Relaxed surfaces of CaNb2O6 (P-3)

Miller indices refer to the conventional cell with roughly a = 5.3 Å, c = 5.0 Å. A slab's termination, or an adsorbate's site, needn't be the most stable one. Unless it was free, the lattice is the bulk crystal's, which may come from another functional.

A (10-11) slab (4 Ca, 8 Nb and 24 O atoms), relaxed in r2SCAN with the first 14 atoms held:
36
Lattice="5.2809 0 0 2.6404 6.7451 0 0 0 27.4383" pbc="T T F"
Nb 2.64 4.264 11.323
O 3.631 2.707 11.755
Ca 2.64 0.543 12.038
O 4.29 5.124 12.322
Nb 5.281 3.568 12.754
O 0.694 1.585 12.972
O 6.965 4.31 13.205
O 3.596 0.421 14.233
O 4.587 3.146 14.467
Nb 5.281 1.163 14.684
O 3.631 6.352 15.116
Ca 2.64 4.188 15.4
O 1.65 2.023 15.684
Nb 2.64 0.467 16.116
O 3.709 6.461 7.568
O 1.827 2.468 7.684
Nb 2.428 0.903 8.298
O 6.197 5.684 8.288
Ca 5.332 3.501 8.742
O 4.302 1.369 8.755
Nb 2.482 6.309 9.047
O 3.337 4.511 9.542
O 1.598 0.698 9.92
O 6.243 3.477 10.886
O 7.231 6.147 10.944
O 5.971 5.329 16.494
O 4.319 1.254 16.552
O 3.682 4.033 17.518
O 1.944 0.22 17.896
Nb 5.439 5.167 18.391
Ca 5.229 1.229 18.696
O 6.259 3.362 18.683
Nb 2.853 3.828 19.141
O 7.005 5.791 19.151
O 3.454 2.263 19.754
O 4.213 5.015 19.87
